Relaxed crystal structures

HgZn3P8 (Pc), relaxed in r2SCAN:
{"group": "Pc", "cell": {"a": 8.98, "b": 7.307, "c": 7.64, "beta": 102.31}, "sites": [["Zn", "2a", 0.077, 0.4985, 0.394], ["Zn", "2a", 0.9237, 0.0056, 0.6076], ["Hg", "2a", 0.406, 0.8518, 0.2294], ["Zn", "2a", 0.6125, 0.6577, 0.7774], ["P", "2a", 0.078, 0.0063, 0.3958], ["P", "2a", 0.9257, 0.4939, 0.6064], ["P", "2a", 0.2289, 0.7662, 0.4441], ["P", "2a", 0.7718, 0.7316, 0.5626], ["P", "2a", 0.2354, 0.2386, 0.4231], ["P", "2a", 0.7637, 0.2664, 0.5737], ["P", "2a", 0.369, 0.1965, 0.216], ["P", "2a", 0.6412, 0.33, 0.7886]]}

ZnP2 (P21/c), no spin, relaxed in r2SCAN:
{"group": "P2_1/c", "cell": {"a": 8.812, "b": 7.258, "c": 7.53, "beta": 102.33}, "sites": [["Zn", "4e", 0.0816, 0.2471, 0.3942], ["Zn", "4e", 0.3924, 0.5963, 0.2244], ["P", "4e", 0.0769, 0.744, 0.8951], ["P", "4e", 0.2351, 0.5191, 0.4401], ["P", "4e", 0.242, 0.5156, 0.9282], ["P", "4e", 0.3754, 0.5727, 0.7165]]}

PdZn15P32 (P1), relaxed in r2SCAN:
{"group": "P1", "cell": {"a": 7.179, "b": 7.151, "c": 18.327, "alpha": 91.22, "beta": 90.35, "gamma": 90.08}, "sites": [["Pd", "1a", 0.245, 0.1224, 0.2093], ["Zn", "1a", 0.7418, 0.608, 0.2001], ["Zn", "1a", 0.3996, 0.2511, 0.9501], ["Zn", "1a", 0.8995, 0.7592, 0.9514], ["Zn", "1a", 0.7585, 0.896, 0.6989], ["Zn", "1a", 0.2585, 0.3961, 0.6996], ["Zn", "1a", 0.601, 0.7463, 0.4481], ["Zn", "1a", 0.1027, 0.2436, 0.4481], ["Zn", "1a", 0.4016, 0.781, 0.0536], ["Zn", "1a", 0.8965, 0.2712, 0.0512], ["Zn", "1a", 0.7578, 0.0946, 0.3029], ["Zn", "1a", 0.2524, 0.5712, 0.3002], ["Zn", "1a", 0.6028, 0.2321, 0.55], ["Zn", "1a", 0.1025, 0.7333, 0.5507], ["Zn", "1a", 0.2436, 0.8997, 0.801], ["Zn", "1a", 0.7437, 0.4035, 0.8024], ["P", "1a", 0.0132, -0.0146, 0.3723], ["P", "1a", 0.5096, 0.4875, 0.3736], ["P", "1a", 0.4982, 0.0335, 0.1308], ["P", "1a", 0.9971, 0.5333, 0.1227], ["P", "1a", 0.9896, 1.0044, 0.8737], ["P", "1a", 0.4897, 0.505, 0.8761], ["P", "1a", 0.5031, 0.9826, 0.624], ["P", "1a", 0.0032, 0.4821, 0.6242], ["P", "1a", 0.4988, 0.9954, 0.8757], ["P", "1a", 0.9995, 0.4963, 0.8787], ["P", "1a", 0.9913, 0.0289, 0.1336], ["P", "1a", 0.4902, 0.5189, 0.1225], ["P", "1a", 0.4979, -0.0047, 0.3721], ["P", "1a", -0.0011, 0.4962, 0.376], ["P", "1a", 0.013, 0.9913, 0.626], ["P", "1a", 0.5125, 0.4912, 0.6256], ["P", "1a", 0.4356, 0.2417, 0.4392], ["P", "1a", 0.9355, 0.7459, 0.4406], ["P", "1a", 0.7459, 0.9417, 0.1918], ["P", "1a", 0.242, 0.4339, 0.1822], ["P", "1a", 0.5647, 0.7574, 0.9427], ["P", "1a", 0.066, 0.2516, 0.9422], ["P", "1a", 0.2582, 0.0608, 0.6911], ["P", "1a", 0.7577, 0.5607, 0.691], ["P", "1a", 0.7442, 0.0682, 0.8091], ["P", "1a", 0.2442, 0.5661, 0.8109], ["P", "1a", 0.5679, 0.2674, 0.0594], ["P", "1a", 0.0684, 0.7824, 0.0629], ["P", "1a", 0.2506, 0.9071, 0.3041], ["P", "1a", 0.7535, 0.4274, 0.3072], ["P", "1a", 0.4365, 0.7348, 0.5585], ["P", "1a", 0.9374, 0.2336, 0.5585]]}

ZnGeP2 (P-42c), relaxed in r2SCAN:
{"group": "P-42c", "cell": {"a": 5.447, "c": 10.745}, "sites": [["Zn", "2e", 0, 0, 0], ["Zn", "2b", 0.5, 0, 0.25], ["Ge", "2f", 0.5, 0.5, 0], ["Ge", "2d", 0, 0.5, 0.25], ["P", "8n", 0.2463, 0.2503, 0.1246]]}

ZnSnP2 (C2), relaxed in r2SCAN:
{"group": "C2", "cell": {"a": 16.002, "b": 11.329, "c": 7.996, "beta": 89.88}, "sites": [["Sn", "2a", 0, 0.008, 0], ["Zn", "2b", 0, -0.0081, 0.5], ["Zn", "2a", 0, 0.5013, 0], ["Sn", "2b", 0, 0.5, 0.5], ["Sn", "4c", 0.2529, 0.0048, 0.0003], ["Zn", "4c", 0.2474, -0.0032, 0.5002], ["Zn", "4c", 0.1251, 0.2505, 0.2485], ["Sn", "4c", 0.1253, 0.2511, 0.7487], ["Sn", "4c", 0.3753, 0.2517, 0.2647], ["Zn", "4c", 0.3757, 0.2506, 0.7366], ["P", "4c", 0.0055, 0.126, 0.2649], ["P", "4c", 0.2445, 0.126, 0.2632], ["P", "4c", 0.5054, 0.1258, 0.239], ["P", "4c", 0.7441, 0.126, 0.2631], ["P", "4c", 0.1192, 0.3756, 0.0109], ["P", "4c", 0.1308, 0.3758, 0.4875], ["P", "4c", 0.375, 0.3691, 0.989], ["P", "4c", 0.3748, 0.383, 0.5125]]}

ZnGeP2 (Pna21), relaxed in r2SCAN:
{"group": "Pna2_1", "cell": {"a": 6.586, "b": 7.677, "c": 6.309}, "sites": [["Zn", "4a", 0.0877, 0.6241, 0], ["Ge", "4a", 0.0779, 0.1261, -0.0015], ["P", "4a", 0.0768, 0.124, 0.3704], ["P", "4a", 0.0884, 0.6258, 0.3753]]}

ZnGeP2 (I-4), relaxed in r2SCAN:
{"group": "I-4", "cell": {"a": 5.446, "c": 75.219}, "sites": [["Ge", "2a", 0, 0, 0], ["Ge", "4e", 0, 0, 0.0714], ["Ge", "4e", 0, 0, 0.1424], ["Zn", "4e", 0, 0, 0.2142], ["Ge", "4e", 0, 0, 0.2857], ["Zn", "4e", 0, 0, 0.3565], ["Zn", "4e", 0, 0, 0.4285], ["Zn", "2b", 0, 0, 0.5], ["Ge", "4f", 0, 0.5, 0.0357], ["Zn", "4f", 0, 0.5, 0.1072], ["Ge", "4f", 0, 0.5, 0.1786], ["Zn", "2c", 0, 0.5, 0.25], ["Zn", "4f", 0, 0.5, 0.5357], ["Ge", "4f", 0, 0.5, 0.6072], ["Zn", "4f", 0, 0.5, 0.6786], ["Ge", "2d", 0, 0.5, 0.75], ["P", "8g", 0.2498, 0.2536, 0.0178], ["P", "8g", 0.25, 0.7461, 0.0537], ["P", "8g", 0.253, 0.2492, 0.0893], ["P", "8g", 0.2559, 0.7482, 0.1251], ["P", "8g", 0.244, 0.2478, 0.1607], ["P", "8g", 0.2506, 0.7453, 0.1964], ["P", "8g", 0.2537, 0.2497, 0.2321]]}
